Relaxed structures: Fm-3m ThO2(110) on I-42d CuGaSe2(101)

3 cells of ThO2(110) on 2 of CuGaSe2(101), with [001] along [010]; the film is strained by +4.4% and +0.1% in the plane and −2.4% along its normal. The learned potential PET-MAD placed the film on the substrate, for up to three pairs of terminations. DFT then relaxed up to 6 Å on each side of the interface, with the rest of the substrate held and the rest of the film rigid, and the same atoms of each slab alone.

The interface (20 Cu, 20 Ga, 60 O, 40 Se and 30 Th atoms), relaxed in r2SCAN+rVV10:
170
Lattice="5.5943 0 0 0 12.3769 0 0 0 57.6" pbc="T T F"
Se 4.212 5.305 7.145
Se 1.415 11.493 7.145
Se 1.314 2.914 8.156
Se 4.111 9.103 8.156
Ga 2.404 0.838 8.333
Ga 5.201 7.027 8.333
Ga 2.785 4.657 8.93
Ga 5.582 10.845 8.93
Se 4.281 0.423 9.709
Se 1.484 6.612 9.709
Cu 0.112 2.336 10.149
Cu 2.91 8.524 10.149
Se 4.198 4.105 10.846
Se 1.401 10.294 10.846
Cu 5.562 5.978 11.462
Cu 2.765 12.167 11.462
Se 1.393 1.666 12.08
Se 4.191 7.855 12.08
Ga 2.797 3.527 12.721
Ga 0 9.715 12.721
Se 1.377 5.39 13.345
Se 4.174 11.579 13.345
Ga 0 1.065 13.969
Ga 2.797 7.253 13.969
Se 4.196 2.938 14.612
Se 1.399 9.126 14.612
Cu 0 4.791 15.216
Cu 2.797 10.98 15.216
Se 1.42 0.466 15.84
Se 4.217 6.654 15.84
Cu 2.797 2.329 16.464
Cu 0 8.518 16.464
Se 1.399 4.183 17.068
Se 4.196 10.371 17.068
Ga 2.797 6.055 17.712
Ga 0 12.244 17.712
Se 4.174 1.73 18.335
Se 1.377 7.919 18.335
Ga 0 3.593 18.959
Ga 2.797 9.782 18.959
Se 4.196 5.466 19.602
Se 1.399 11.655 19.602
Cu 2.797 1.131 20.207
Cu 0 7.32 20.207
Se 1.42 2.994 20.83
Se 4.217 9.183 20.83
Cu 2.797 4.858 21.454
Cu 0 11.046 21.454
Se 4.196 0.523 22.059
Se 1.399 6.711 22.059
Ga 0 2.396 22.702
Ga 2.797 8.584 22.702
Se 4.174 4.259 23.326
Se 1.377 10.447 23.326
Ga 0 6.122 23.949
Ga 2.797 12.31 23.949
Se 1.399 1.806 24.592
Se 4.196 7.995 24.592
Cu 2.797 3.66 25.197
Cu 0 9.848 25.197
Se 1.42 5.523 25.821
Se 4.217 11.711 25.821
Cu 2.803 7.361 26.427
Cu 0.025 1.176 26.469
Se 4.21 3.044 27.024
Se 1.448 9.258 26.96
Ga 0.038 4.872 27.707
Ga 2.807 11.105 27.722
Se 4.221 6.763 28.239
Se 1.429 0.624 28.342
Ga 0.05 8.646 28.8
Ga 2.865 2.54 28.971
Se 4.19 10.415 29.637
Se 1.353 4.319 29.677
Cu 2.47 6.431 29.723
Cu 5.307 0.112 29.824
Se 1.166 8.071 30.77
Se 4.034 1.765 30.887
Cu 3.484 8.78 31.226
Cu 5.09 3.582 31.694
O 5.585 4.709 33.037
O 3.384 8.456 33.111
Th 1.848 1.853 33.308
Th 1.687 6.194 33.343
O 0.485 12.345 33.278
Th 1.782 10.34 33.388
O 3.08 12.313 33.367
O 2.711 4.079 33.471
O 0.746 8.267 33.696
O 0.38 2.153 35.026
Th 4.587 0.008 35.111
Th 4.474 4.173 35.071
O 3.15 6.277 35.109
Th 4.573 8.284 35.124
O 3.182 2.009 35.153
O 0.344 6.121 35.228
O 3.152 10.299 35.193
O 0.35 10.402 35.205
O 3.113 4.164 37.046
O 3.145 0.007 37.1
O 0.381 0.081 37.088
Th 1.734 2.102 37.098
O 0.332 4.104 37.1
Th 1.74 6.217 37.114
O 0.362 8.275 37.097
O 3.127 8.269 37.117
Th 1.763 10.339 37.13
Th 4.543 0.025 39.023
O 0.329 2.087 39.024
O 3.163 2.088 39.026
Th 4.543 4.151 39.023
O 0.329 6.213 39.024
O 3.163 6.214 39.026
Th 4.543 8.277 39.023
O 0.329 10.338 39.024
O 3.163 10.34 39.026
O 0.366 0.025 40.954
O 3.126 0.024 40.953
Th 1.746 2.088 40.951
O 3.126 4.15 40.953
O 0.366 4.151 40.954
Th 1.746 6.214 40.951
O 0.366 8.277 40.954
O 3.126 8.275 40.953
Th 1.746 10.339 40.951
Th 4.543 0.025 42.88
O 0.329 2.087 42.881
O 3.163 2.088 42.883
Th 4.543 4.151 42.88
O 0.329 6.213 42.881
O 3.163 6.214 42.883
Th 4.543 8.277 42.88
O 0.329 10.338 42.881
O 3.163 10.34 42.883
O 0.366 0.025 44.811
O 3.126 0.024 44.809
Th 1.746 2.088 44.808
O 3.126 4.15 44.809
O 0.366 4.151 44.811
Th 1.746 6.214 44.808
O 0.366 8.277 44.811
O 3.126 8.275 44.809
Th 1.746 10.339 44.808
Th 4.545 0.029 46.698
O 0.33 2.087 46.728
O 3.166 2.087 46.723
Th 4.545 4.154 46.698
O 0.33 6.213 46.728
O 3.166 6.213 46.723
Th 4.545 8.28 46.698
O 0.33 10.339 46.728
O 3.166 10.339 46.723
O 0.345 0.024 48.668
O 3.15 0.025 48.67
O 0.345 4.15 48.668
O 3.15 4.151 48.67
O 0.345 8.275 48.668
O 3.15 8.277 48.67
Th 1.751 2.088 48.8
Th 1.751 6.214 48.8
Th 1.751 10.339 48.8
Th 4.548 0.021 50.413
Th 4.548 4.147 50.413
Th 4.548 8.273 50.413
O 0.245 2.089 50.511
O 3.251 2.091 50.509
O 0.245 6.215 50.511
O 3.251 6.216 50.509
O 0.245 10.341 50.511
O 3.251 10.342 50.509

The strained slab of Fm-3m ThO2(110) alone (60 O and 30 Th atoms), relaxed in r2SCAN+rVV10:
90
Lattice="5.5943 0 0 0 12.3769 0 0 0 30.24" pbc="T T F"
O 0.4 4.116 6.51
O 2.996 4.116 6.509
O 0.4 8.242 6.509
O 2.997 8.242 6.509
O 0.4 12.367 6.509
O 2.996 12.367 6.509
Th 1.698 2.051 6.601
Th 1.698 6.177 6.601
Th 1.698 10.303 6.601
Th 4.495 4.116 8.259
Th 4.495 8.241 8.259
Th 4.495 12.367 8.259
O 0.303 2.053 8.354
O 3.093 2.053 8.354
O 0.303 6.178 8.354
O 3.093 6.178 8.354
O 0.303 10.304 8.354
O 3.093 10.304 8.354
Th 1.697 2.053 10.334
O 0.315 4.115 10.298
O 3.08 4.116 10.299
Th 1.697 6.179 10.334
O 0.315 8.241 10.298
O 3.08 8.242 10.299
Th 1.697 10.304 10.334
O 0.315 12.367 10.298
O 3.08 12.367 10.299
O 0.28 2.052 12.227
O 3.114 2.053 12.229
Th 4.494 4.116 12.226
O 0.28 6.178 12.227
O 3.114 6.179 12.229
Th 4.494 8.242 12.226
O 0.28 10.303 12.227
O 3.114 10.305 12.229
Th 4.494 12.367 12.226
Th 1.697 2.053 14.155
O 0.317 4.116 14.157
O 3.077 4.115 14.156
Th 1.697 6.179 14.155
O 0.317 8.242 14.157
O 3.077 8.24 14.156
Th 1.697 10.305 14.155
O 0.317 12.367 14.157
O 3.077 12.366 14.156
O 0.28 2.052 16.084
O 3.114 2.053 16.086
Th 4.494 4.116 16.083
O 0.28 6.178 16.084
O 3.114 6.179 16.086
Th 4.494 8.242 16.083
O 0.28 10.303 16.084
O 3.114 10.305 16.086
Th 4.494 12.367 16.083
Th 1.697 2.053 18.011
O 0.317 4.116 18.014
O 3.077 4.115 18.013
Th 1.697 6.179 18.011
O 0.317 8.242 18.014
O 3.077 8.24 18.013
Th 1.697 10.305 18.011
O 0.317 12.367 18.014
O 3.077 12.366 18.013
O 0.281 2.053 19.931
O 3.118 2.053 19.926
Th 4.497 4.119 19.901
O 0.281 6.178 19.931
O 3.118 6.178 19.926
Th 4.497 8.245 19.901
O 0.281 10.304 19.931
O 3.118 10.304 19.926
Th 4.497 12.371 19.901
O 0.296 4.115 21.872
O 3.101 4.116 21.873
O 0.296 8.241 21.872
O 3.101 8.242 21.873
O 0.296 12.366 21.872
O 3.101 12.367 21.873
Th 1.702 2.053 22.003
Th 1.702 6.179 22.003
Th 1.702 10.305 22.003
Th 4.499 4.112 23.616
Th 4.499 8.238 23.616
Th 4.499 12.363 23.616
O 0.196 2.054 23.715
O 3.202 2.056 23.712
O 0.196 6.18 23.715
O 3.202 6.181 23.712
O 0.196 10.306 23.715
O 3.202 10.307 23.712

The interface (20 Cu, 20 Ga, 60 O, 40 Se and 30 Th atoms), relaxed in r2SCAN+rVV10:
170
Lattice="5.5943 0 0 0 12.3769 0 0 0 57.6" pbc="T T F"
Se 3.815 1.667 6.885
Se 1.018 7.855 6.885
Cu 5.514 0.382 7.575
Cu 2.717 6.571 7.575
Cu 5.272 2.949 8.171
Cu 2.475 9.137 8.171
Se 4.3 5.226 8.468
Se 1.503 11.415 8.468
Ga 2.882 1.01 8.977
Ga 0.085 7.199 8.977
Se 1.42 2.841 9.722
Se 4.217 9.029 9.722
Ga 2.802 4.752 10.318
Ga 0.004 10.941 10.318
Se 4.192 0.419 10.957
Se 1.395 6.607 10.957
Cu 5.589 2.265 11.56
Cu 2.792 8.454 11.56
Se 4.217 4.126 12.184
Se 1.42 10.314 12.184
Cu 0 5.989 12.807
Cu 2.797 12.177 12.807
Se 1.399 1.654 13.412
Se 4.196 7.842 13.412
Ga 2.797 3.527 14.055
Ga 0 9.715 14.055
Se 1.377 5.39 14.679
Se 4.174 11.579 14.679
Ga 0 1.065 15.303
Ga 2.797 7.253 15.303
Se 4.196 2.938 15.946
Se 1.399 9.126 15.946
Cu 0 4.791 16.55
Cu 2.797 10.98 16.55
Se 1.42 0.466 17.174
Se 4.217 6.654 17.174
Cu 2.797 2.329 17.798
Cu 0 8.518 17.798
Se 1.399 4.183 18.402
Se 4.196 10.371 18.402
Ga 2.797 6.055 19.045
Ga 0 12.244 19.045
Se 4.174 1.73 19.669
Se 1.377 7.919 19.669
Ga 0 3.593 20.293
Ga 2.797 9.782 20.293
Se 4.196 5.466 20.936
Se 1.399 11.655 20.936
Cu 2.797 1.131 21.54
Cu 0 7.32 21.54
Se 1.42 2.994 22.164
Se 4.217 9.183 22.164
Cu 2.797 4.858 22.788
Cu 0 11.046 22.788
Se 4.196 0.523 23.392
Se 1.399 6.711 23.392
Ga 0 2.396 24.035
Ga 2.797 8.584 24.035
Se 4.174 4.259 24.659
Se 1.377 10.447 24.659
Ga 0 6.122 25.283
Ga 2.797 12.31 25.283
Se 1.412 1.804 25.927
Se 4.181 7.97 25.941
Cu 5.578 9.83 26.537
Cu 2.81 3.667 26.563
Se 4.218 11.719 27.135
Se 1.418 5.534 27.16
Cu 0.125 1.097 27.835
Cu 2.914 7.304 27.911
Se 4.305 2.993 28.314
Se 1.494 9.228 28.286
Ga 0.013 4.953 29.067
Ga 2.83 11.179 29.057
Ga 5.203 8.836 29.634
Ga 2.433 2.548 29.695
Se 1.298 0.496 29.829
Se 4.177 6.721 29.88
Se 1.576 4.401 30.791
Se 4.022 10.357 30.925
O 1.582 1.264 33.491
O 4.564 1.359 33.456
O 4.571 5.379 33.485
O 1.578 5.495 33.542
O 4.609 9.501 33.543
O 1.609 9.595 33.453
Th 0.249 3.343 33.583
Th 0.287 7.466 33.594
Th 0.321 11.63 33.556
Th 3.083 1.301 35.254
O 1.672 3.356 35.332
Th 3.084 5.42 35.267
O 1.68 7.526 35.35
O 4.484 7.456 35.348
Th 3.08 9.558 35.252
O 1.694 11.611 35.346
O 4.499 11.636 35.308
O 4.462 3.355 35.373
O 1.671 1.301 37.281
O 4.5 1.292 37.286
Th 0.285 3.361 37.322
O 1.671 5.43 37.279
O 4.503 5.425 37.296
Th 0.286 7.493 37.324
O 1.666 9.558 37.293
O 4.494 9.556 37.27
Th 0.287 11.617 37.315
Th 3.083 1.302 39.214
O 1.703 3.365 39.216
O 4.463 3.363 39.215
Th 3.083 5.428 39.214
O 1.703 7.49 39.216
O 4.463 7.489 39.215
Th 3.083 9.553 39.214
O 1.703 11.616 39.216
O 4.463 11.615 39.215
O 1.666 1.301 41.143
O 4.501 1.302 41.145
Th 0.286 3.365 41.142
O 1.666 5.426 41.143
O 4.501 5.428 41.145
Th 0.286 7.49 41.142
O 1.666 9.552 41.143
O 4.501 9.553 41.145
Th 0.286 11.616 41.142
Th 3.083 1.302 43.07
O 1.703 3.365 43.073
O 4.463 3.363 43.072
Th 3.083 5.428 43.07
O 1.703 7.49 43.073
O 4.463 7.489 43.072
Th 3.083 9.553 43.07
O 1.703 11.616 43.073
O 4.463 11.615 43.072
O 1.666 1.301 45
O 4.501 1.302 45.002
Th 0.286 3.365 44.999
O 1.666 5.426 45
O 4.501 5.428 45.002
Th 0.286 7.49 44.999
O 1.666 9.552 45
O 4.501 9.553 45.002
Th 0.286 11.616 44.999
Th 3.086 1.305 46.889
O 1.707 3.364 46.913
O 4.465 3.364 46.918
Th 3.086 5.431 46.889
O 1.707 7.49 46.913
O 4.465 7.49 46.918
Th 3.086 9.557 46.889
O 1.707 11.615 46.913
O 4.465 11.615 46.918
O 1.691 1.302 48.861
O 4.48 1.301 48.859
O 1.691 5.428 48.861
O 4.48 5.426 48.859
O 1.691 9.553 48.861
O 4.48 9.552 48.859
Th 0.292 3.365 48.99
Th 0.292 7.49 48.99
Th 0.292 11.616 48.99
Th 3.089 1.298 50.603
Th 3.089 5.424 50.603
Th 3.089 9.549 50.603
O 1.792 3.367 50.7
O 4.38 3.366 50.702
O 1.792 7.493 50.7
O 4.38 7.492 50.702
O 1.792 11.618 50.7
O 4.38 11.617 50.702
